Relaxed structures from a DFT study of CH3CH(O)CH2NCH adsorbed on Ni-terminated δ-Ni2Si(100) (axes b < a < c)

They can include metastable forms and reference structures, such as a clean host or a free molecule. Learned potentials proposed many of the starting structures, and made any amorphous part.

A slab (C4H7NNi48OSi24), relaxed in rev-vdW-DF2 with the first 32 atoms held:
85
Lattice="10.2355 0 0 -0.551 10.2207 0 0 0 25" pbc="T T F"
Ni 0.311 1.679 6
Ni 7.85 4.234 6
Ni 5.154 6.789 6
Ni 2.457 9.344 6
Ni 4.737 0.949 6.646
Ni 2.041 3.504 6.646
Ni 9.58 6.059 6.646
Ni 6.883 8.614 6.646
Si 9.008 0.055 6.872
Si 6.311 2.61 6.872
Si 3.615 5.165 6.872
Si 0.918 7.72 6.872
Si 2.542 1.332 7.232
Si -0.155 3.887 7.232
Si 7.384 6.443 7.232
Si 4.687 8.998 7.232
Ni 8.507 2.226 7.459
Ni 5.81 4.782 7.459
Ni 3.114 7.337 7.459
Ni 0.417 9.892 7.459
Ni 6.777 0.401 8.104
Ni 4.081 2.956 8.104
Ni 1.384 5.511 8.104
Ni 8.923 8.067 8.104
Ni 0.762 2.154 8.508
Ni 8.3 4.709 8.508
Ni 5.604 7.264 8.508
Ni 2.907 9.819 8.508
Ni 9.268 0.329 9.154
Ni 6.571 2.884 9.154
Ni 3.874 5.439 9.154
Ni 1.178 7.994 9.154
Si 2.302 3.773 9.347
Si 9.835 6.323 9.27
Si 5.001 1.222 9.361
Si 7.135 8.897 9.358
Si 8.723 2.455 9.799
Si 6.038 5.008 9.798
Si 3.345 7.58 9.781
Si 0.632 10.137 9.788
Ni 2.776 1.576 9.925
Ni 0.081 4.131 9.91
Ni 7.613 6.689 9.899
Ni 4.922 9.244 9.939
Ni 4.485 3.394 10.538
Ni 9.313 8.501 10.549
Ni 7.202 0.853 10.566
Ni 1.82 5.934 10.563
Ni 0.354 1.775 11.006
Ni 5.185 6.809 11.039
Ni 2.47 9.383 11.05
Ni 7.924 4.258 11.053
Ni 9.58 6.034 11.467
Ni 4.692 0.914 11.588
Ni 2.021 3.516 11.592
Ni 6.873 8.542 11.593
Si 0.888 7.733 12.07
Ni 5.792 4.726 12.22
Si 7.377 6.383 12.209
Ni 3.102 7.306 12.217
Ni 0.344 9.92 12.203
Si 2.498 1.346 12.263
Ni 8.45 2.118 12.278
Si 6.227 2.505 12.284
Si -0.121 3.876 12.274
Si 3.546 5.093 12.319
Si 4.668 8.961 12.263
Si 8.342 10.133 12.293
Ni 6.701 0.314 12.924
Ni 4.04 2.914 12.91
Ni 1.29 5.584 12.949
Ni 8.973 7.919 12.963
O 9.572 3.167 13.742
N 0.098 5.879 14.439
C 9.439 6.841 14.422
H 8.184 4.348 14.73
C 9.119 3.799 14.96
H 8.781 6.876 15.32
C -0.063 4.814 15.438
H 8.128 1.987 15.562
H 0.901 4.306 15.599
C 8.857 2.702 15.972
H 9.785 2.158 16.202
H 9.824 5.242 16.395
H 8.447 3.124 16.901

A slab (C4H7NNi48OSi24), relaxed in rev-vdW-DF2 with the first 32 atoms held:
85
Lattice="10.2355 0 0 -0.551 10.2207 0 0 0 25" pbc="T T F"
Ni 0.311 1.679 6
Ni 7.85 4.234 6
Ni 5.154 6.789 6
Ni 2.457 9.344 6
Ni 4.737 0.949 6.646
Ni 2.041 3.504 6.646
Ni 9.58 6.059 6.646
Ni 6.883 8.614 6.646
Si 9.008 0.055 6.872
Si 6.311 2.61 6.872
Si 3.615 5.165 6.872
Si 0.918 7.72 6.872
Si 2.542 1.332 7.232
Si -0.155 3.887 7.232
Si 7.384 6.443 7.232
Si 4.687 8.998 7.232
Ni 8.507 2.226 7.459
Ni 5.81 4.782 7.459
Ni 3.114 7.337 7.459
Ni 0.417 9.892 7.459
Ni 6.777 0.401 8.104
Ni 4.081 2.956 8.104
Ni 1.384 5.511 8.104
Ni 8.923 8.067 8.104
Ni 0.762 2.154 8.508
Ni 8.3 4.709 8.508
Ni 5.604 7.264 8.508
Ni 2.907 9.819 8.508
Ni 9.268 0.329 9.154
Ni 6.571 2.884 9.154
Ni 3.874 5.439 9.154
Ni 1.178 7.994 9.154
Si 4.991 1.213 9.252
Si 2.296 3.787 9.371
Si 9.844 6.331 9.357
Si 7.144 8.883 9.358
Si 8.739 2.471 9.78
Si 6.023 5.026 9.792
Si 3.331 7.559 9.804
Si 0.646 10.119 9.794
Ni 2.773 1.58 9.898
Ni 0.08 4.133 9.941
Ni 7.619 6.685 9.927
Ni 4.921 9.243 9.904
Ni 9.32 8.506 10.536
Ni 7.218 0.822 10.558
Ni 4.47 3.398 10.56
Ni 1.805 5.956 10.566
Ni 0.354 1.705 11.031
Ni 7.864 4.279 11.05
Ni 5.202 6.879 11.012
Ni 2.535 9.36 11.052
Ni 4.749 0.947 11.446
Ni 2.04 3.424 11.611
Ni 9.543 6.03 11.585
Ni 6.834 8.621 11.607
Si 6.296 2.631 12.074
Si 2.546 1.258 12.209
Ni 8.513 2.201 12.206
Ni 5.738 4.811 12.22
Ni 0.395 9.839 12.206
Si -0.167 3.86 12.264
Si 3.506 4.999 12.345
Si 7.348 6.452 12.262
Ni 3.077 7.21 12.279
Si 0.851 7.622 12.277
Si 4.662 9.033 12.262
Si 8.386 10.198 12.3
Ni 6.717 0.491 12.929
Ni 1.314 5.431 12.93
Ni 8.886 8.024 12.902
Ni 4.151 2.764 12.987
O 4.047 8.543 13.783
C 4.631 1.643 14.427
N 5.579 0.74 14.469
H 5.931 8.211 14.591
C 4.923 8.511 14.934
H 3.942 1.637 15.3
H 4.401 6.497 15.489
C 5.004 9.942 15.526
C 4.39 7.504 15.93
H 5.925 10.011 16.13
H 3.356 7.752 16.212
H 4.132 10.118 16.182
H 5.012 7.492 16.838

A slab (C4H7NNi48OSi24), relaxed in rev-vdW-DF2 with the first 32 atoms held:
85
Lattice="10.2355 0 0 -0.551 10.2207 0 0 0 25" pbc="T T F"
Ni 0.311 1.679 6
Ni 7.85 4.234 6
Ni 5.154 6.789 6
Ni 2.457 9.344 6
Ni 4.737 0.949 6.646
Ni 2.041 3.504 6.646
Ni 9.58 6.059 6.646
Ni 6.883 8.614 6.646
Si 9.008 0.055 6.872
Si 6.311 2.61 6.872
Si 3.615 5.165 6.872
Si 0.918 7.72 6.872
Si 2.542 1.332 7.232
Si -0.155 3.887 7.232
Si 7.384 6.443 7.232
Si 4.687 8.998 7.232
Ni 8.507 2.226 7.459
Ni 5.81 4.782 7.459
Ni 3.114 7.337 7.459
Ni 0.417 9.892 7.459
Ni 6.777 0.401 8.104
Ni 4.081 2.956 8.104
Ni 1.384 5.511 8.104
Ni 8.923 8.067 8.104
Ni 0.762 2.154 8.508
Ni 8.3 4.709 8.508
Ni 5.604 7.264 8.508
Ni 2.907 9.819 8.508
Ni 9.268 0.329 9.154
Ni 6.571 2.884 9.154
Ni 3.874 5.439 9.154
Ni 1.178 7.994 9.154
Si 4.997 1.218 9.349
Si 2.301 3.772 9.31
Si 9.832 6.326 9.299
Si 7.133 8.889 9.343
Si 8.728 2.464 9.778
Si 6.047 5.015 9.795
Si 3.341 7.574 9.786
Si 0.641 10.145 9.782
Ni 2.781 1.585 9.919
Ni 0.089 4.137 9.909
Ni 7.616 6.687 9.919
Ni 4.913 9.232 9.934
Ni 7.163 0.817 10.51
Ni 4.505 3.402 10.54
Ni 9.311 8.515 10.535
Ni 1.815 5.95 10.584
Ni 0.375 1.773 11.047
Ni 5.183 6.819 11.047
Ni 2.487 9.391 11.045
Ni 7.916 4.272 11.094
Ni 2.019 3.582 11.543
Ni 9.602 6 11.514
Ni 4.705 0.929 11.581
Ni 6.882 8.571 11.58
Si 0.884 7.721 11.995
Si 2.512 1.373 12.242
Ni 8.433 2.13 12.152
Ni 5.801 4.756 12.235
Si 7.397 6.426 12.237
Ni 0.379 9.914 12.215
Si 6.227 2.532 12.298
Si 10.022 3.764 12.257
Si 3.568 5.124 12.257
Ni 3.099 7.327 12.251
Si 4.679 8.976 12.26
Si 8.372 10.168 12.282
Ni 6.729 0.35 12.895
Ni 4.036 2.945 12.891
Ni 8.988 7.989 12.937
Ni 1.317 5.653 13.067
O 0.345 3.839 13.883
C 9.595 7.191 14.506
N 0.355 6.357 14.605
H 8.838 4.391 14.892
C 9.89 4.131 15.122
H 8.95 7.266 15.41
H 9.451 2.061 15.529
C 0.351 5.372 15.694
C 9.96 2.907 16.012
H 1.385 5.122 15.979
H 0.772 2.626 16.195
H -0.195 5.753 16.574
H 9.469 3.106 16.977
